Relaxed surfaces of BaPdO3 (P63cm)

Miller indices refer to the conventional cell with roughly a = 9.8 Å, c = 5.4 Å. A slab's termination, or an adsorbate's site, needn't be the most stable one. Unless it was free, the lattice is the bulk crystal's, which may come from another functional.

A (11-20) slab (18 Ba, 54 O and 18 Pd atoms), relaxed in r2SCAN:
90
Lattice="5.3674 0 0 0 17.0755 0 0 0 28.954" pbc="T T F"
O 4.582 0 8.045
O 3.477 5.682 8.008
O 3.477 11.393 8.008
Ba 4.023 2.834 8.13
Ba 4.005 8.538 8.14
Ba 4.023 14.242 8.13
O 1.943 1.337 8.843
O 0.749 4.343 8.806
O 0.749 7.017 8.806
O 0.749 10.059 8.806
O 0.749 12.733 8.806
O 1.943 15.738 8.843
Pd 0.584 0 9.519
Pd 2.108 5.68 9.481
Pd 4.803 5.681 9.516
Pd 2.108 11.396 9.481
Pd 4.803 11.395 9.516
Pd 3.257 0 9.554
O 3.438 4.361 10.248
O 3.438 12.715 10.248
O 4.623 1.322 10.284
O 3.438 6.998 10.254
O 3.438 10.077 10.254
O 4.623 15.754 10.284
O 0.78 5.687 11.028
O 0.78 11.388 11.028
O 1.914 0 11.066
Ba 1.323 2.856 11.224
Ba 1.345 8.538 11.201
Ba 1.323 14.219 11.224
Ba 4.005 0 12.832
Ba 4.025 5.685 12.803
Ba 4.025 11.39 12.803
O 3.443 2.849 12.971
O 4.643 8.538 12.968
O 3.443 14.226 12.971
O 0.752 1.548 13.729
O 0.753 4.161 13.736
O 1.966 7.231 13.728
O 1.966 9.844 13.728
O 0.753 12.914 13.736
O 0.752 15.527 13.729
Pd 2.108 2.853 14.476
Pd 4.792 2.853 14.478
Pd 0.611 8.538 14.476
Pd 3.294 8.538 14.478
Pd 2.108 14.223 14.476
Pd 4.792 14.223 14.478
O 3.436 1.548 15.225
O 3.437 4.161 15.218
O 4.65 7.231 15.226
O 4.65 9.844 15.226
O 3.437 12.914 15.218
O 3.436 15.527 15.225
O 0.759 2.849 15.983
O 1.959 8.538 15.986
O 0.759 14.226 15.983
Ba 1.321 0 16.122
Ba 1.341 5.685 16.151
Ba 1.341 11.39 16.151
Ba 4.007 2.856 17.73
Ba 4.007 14.219 17.73
Ba 4.029 8.538 17.753
O 4.597 0 17.888
O 3.463 5.687 17.926
O 3.463 11.388 17.926
O 1.939 1.322 18.67
O 0.754 4.361 18.706
O 0.755 6.998 18.7
O 0.755 10.077 18.7
O 0.754 12.715 18.706
O 1.939 15.754 18.67
Pd 0.574 0 19.4
Pd 3.268 0 19.435
Pd 2.119 5.681 19.438
Pd 2.119 11.395 19.438
Pd 4.792 5.68 19.473
Pd 4.792 11.396 19.473
O 4.627 1.337 20.111
O 3.433 4.343 20.148
O 3.432 7.017 20.148
O 3.432 10.059 20.148
O 3.433 12.733 20.148
O 4.627 15.738 20.111
Ba 1.339 2.834 20.824
Ba 1.321 8.538 20.814
Ba 1.339 14.242 20.824
O 1.898 0 20.909
O 0.794 5.682 20.946
O 0.794 11.393 20.946

A (21-30) slab (24 Ba, 72 O and 24 Pd atoms), relaxed in r2SCAN with the first 58 atoms held:
120
Lattice="5.3674 0 0 0 26.0832 0 0 0 30.5884" pbc="T T F"
O 3.44 23.94 12.201
O 4.636 8.177 12.514
Pd 2.11 3.726 12.604
Pd 4.793 3.726 12.604
Ba 1.329 12.429 12.607
Ba 4.012 21.122 12.598
O 0.757 25.355 12.691
O 1.952 9.6 13.007
O 3.44 5.149 13.092
O 0.757 22.797 13.191
O 4.636 18.346 13.276
O 3.44 2.591 13.592
Ba 1.329 6.824 13.686
Ba 4.012 15.517 13.676
Pd 2.11 24.22 13.679
Pd 4.793 24.22 13.679
O 1.952 19.77 13.769
O 0.757 4.006 14.082
O 3.44 25.641 14.176
O 1.952 17.207 14.262
O 3.44 12.753 14.354
Ba 1.329 1.24 14.746
O 3.44 23.08 14.661
Ba 4.012 9.938 14.764
O 0.757 14.182 14.849
Pd 0.599 18.631 14.755
Pd 3.283 18.631 14.755
O 4.636 20.054 15.248
O 0.757 24.509 15.156
O 0.757 11.621 15.334
O 3.44 7.172 15.428
O 4.636 17.492 15.741
Ba 4.012 4.354 15.825
Pd 2.11 13.042 15.831
Pd 4.793 13.042 15.831
Ba 1.329 21.745 15.834
O 0.757 8.587 15.918
O 1.952 18.916 16.234
O 3.44 14.465 16.319
O 0.757 6.029 16.418
O 4.636 1.578 16.503
O 3.44 11.907 16.819
Pd 2.11 7.452 16.906
Pd 4.793 7.452 16.906
Ba 1.329 16.14 16.912
Ba 4.012 24.832 16.903
O 1.952 3.002 16.996
O 0.757 13.322 17.309
O 3.44 8.873 17.403
O 1.952 0.44 17.489
O 3.44 22.069 17.581
O 3.44 6.312 17.888
Pd 0.599 1.863 17.982
Pd 3.283 1.863 17.982
Ba 1.329 10.556 17.973
Ba 4.012 19.254 17.991
O 0.757 23.497 18.076
O 0.757 7.741 18.383
O 3.534 20.031 8.014
Ba 4.025 17.415 8.545
O 0.847 21.552 8.508
O 3.49 14.54 8.96
O 0.804 18.966 8.987
Pd 2.184 20.377 9.406
Pd 4.862 20.426 9.426
O 0.764 15.999 9.493
Ba 4.01 11.852 9.554
O 4.608 8.988 10.047
O 0.76 13.378 9.984
O 3.491 21.848 9.965
Pd 2.121 14.824 10.404
Pd 4.815 14.833 10.44
O 3.527 19.242 10.444
Ba 1.316 23.162 10.466
O 1.961 10.451 10.555
Ba 4.061 6.313 10.665
O 3.448 16.251 10.922
O 0.839 20.73 10.96
O 3.459 3.433 11.141
O 1.964 7.833 11.101
O 3.452 13.667 11.407
Pd 0.607 9.298 11.491
Pd 3.279 9.307 11.521
Ba 1.347 17.974 11.544
O 0.75 4.89 11.665
Ba 3.981 0.753 11.813
O 0.791 15.126 11.923
O 4.642 10.733 11.966
O 0.751 2.272 12.169
O 4.638 3.321 18.414
O 0.747 20.948 18.62
O 3.459 16.532 18.659
Ba 1.382 4.835 18.792
O 4.641 0.699 18.918
Ba 4.01 13.699 19.018
Pd 2.112 22.371 19.072
Pd 4.782 22.382 19.101
O 0.754 17.97 19.169
O 1.932 2.155 19.444
O 3.425 23.845 19.491
O 4.571 10.933 19.603
O 0.75 15.392 19.67
Ba 1.312 25.361 19.923
O 3.428 21.229 20.039
Ba 4.084 8.498 20.133
O 1.881 12.439 20.123
Pd 2.117 16.81 20.145
Pd 4.789 16.819 20.181
O 0.781 22.688 20.545
O 1.914 9.825 20.596
O 3.429 18.265 20.599
Ba 1.304 19.803 21.005
Pd 0.544 11.251 21.134
O 3.431 15.644 21.094
Pd 3.222 11.299 21.152
O 4.601 12.712 21.571
O 0.791 17.112 21.623
O 4.56 10.129 22.059
Ba 1.335 14.25 22.058
O 1.873 11.642 22.546
